Relaxed point defects in Li13Zn11N12 (P1)

Each is one defect in a periodic cell, named by the atoms that it adds and removes. Nearby atoms may have rearranged, and its site needn't be the most stable one. Unless it was free, the lattice is the bulk crystal's, which may come from another functional.

One N vacancy (Li39N35Zn33), relaxed in r2SCAN:
107
Lattice="5.1463 -1.716 -7.2784 -5.1455 5.146 -7.2784 5.1458 12.0065 -7.2786" pbc="T T T"
Zn 3.442 13.713 -19.38
Zn 6.853 13.715 -19.397
N 3.407 15.423 -18.213
N 3.408 12.016 -18.149
Zn 1.746 8.56 -17.023
Li 3.389 13.723 -16.956
Zn 1.725 15.497 -16.975
Li 3.428 10.294 -16.885
Zn 1.71 11.964 -16.918
Zn 5.113 12.03 -16.909
N 1.745 6.866 -15.782
N 1.712 10.268 -15.795
N 5.151 10.303 -15.789
N 1.667 13.727 -15.763
N 5.117 13.732 -15.751
Li 0.027 3.461 -14.553
Zn 3.436 6.81 -14.573
Li 1.819 8.612 -14.612
Li 5.018 8.702 -14.602
Zn 0.037 10.247 -14.602
Li 3.435 10.285 -14.606
Zn 6.829 10.322 -14.592
Li 1.665 15.574 -14.557
Li 1.658 5.088 -14.545
Zn 0.017 6.888 -14.54
Li 1.845 11.859 -14.541
Li 5.056 11.957 -14.514
Zn 3.43 13.762 -14.51
Zn 0.276 13.685 -14.331
N 3.441 8.536 -13.364
N 6.877 8.583 -13.356
N 3.441 5.133 -13.342
N 0.013 5.183 -13.317
N 0.012 8.591 -13.348
N -0.024 11.99 -13.341
N 3.424 12.048 -13.311
N 6.851 11.983 -13.326
N -0.021 15.385 -13.331
Li 3.429 10.285 -12.349
Li -0.008 3.431 -12.219
Li 3.43 3.415 -12.169
Li 3.417 6.862 -12.215
Zn 1.742 8.576 -12.204
Zn 5.105 8.568 -12.175
Li -0.009 10.283 -12.16
Zn 1.696 5.128 -12.117
Zn 5.142 5.133 -12.141
Zn -1.692 5.158 -12.146
Li 0.003 6.881 -12.127
Li 6.866 10.298 -12.147
Zn -1.737 12.021 -12.063
Zn 1.744 12.045 -12.128
Zn 5.126 12.036 -12.099
Li 3.441 13.755 -12.113
Li 6.878 6.877 -12.02
Li -0.033 13.722 -12.003
N 1.706 3.421 -10.917
N 5.158 3.427 -10.942
N -1.69 6.872 -10.92
N 1.743 6.886 -10.894
N 5.132 6.885 -10.895
N -1.693 10.291 -10.932
N 1.724 10.278 -10.938
N 5.135 10.261 -10.915
N 1.695 13.737 -10.898
Zn 3.433 6.572 -9.879
Zn 3.427 10.598 -9.944
Li 1.617 8.58 -9.797
Li 5.241 8.588 -9.772
Zn 3.421 0.019 -9.704
Li 1.693 1.731 -9.679
Li 5.171 1.7 -9.701
Zn -0.045 3.421 -9.724
Zn 3.444 3.407 -9.733
Li -1.714 5.148 -9.724
Li 5.217 5.069 -9.703
Zn -0.006 6.803 -9.694
Zn -3.38 6.874 -9.688
Li -1.671 8.585 -9.736
Zn 0.001 10.35 -9.718
Li 1.642 12.089 -9.69
Li 1.659 5.055 -9.584
Li 5.205 12.101 -9.566
N 3.433 1.716 -8.491
N -0.022 5.123 -8.519
N 3.454 5.149 -8.514
N -3.406 5.161 -8.511
N 0.051 8.581 -8.512
N 3.406 11.989 -8.523
Li 3.508 -0.047 -7.276
Li 0.065 3.475 -7.295
Li 3.359 3.467 -7.293
Zn -1.713 5.136 -7.325
Li 1.691 5.095 -7.29
Li 0.052 6.708 -7.287
Zn 1.706 1.684 -7.243
Li 3.358 6.661 -7.176
Li 3.503 10.471 -7.216
Zn 1.436 8.604 -7.072
N -1.73 3.448 -6.057
N 1.719 3.395 -6.055
N 1.722 6.917 -6.041
Li 1.722 5.134 -4.956
Zn 0.028 3.423 -4.87
Zn 3.413 3.417 -4.882
Li 1.721 1.706 -4.831
N 0.006 1.72 -3.613
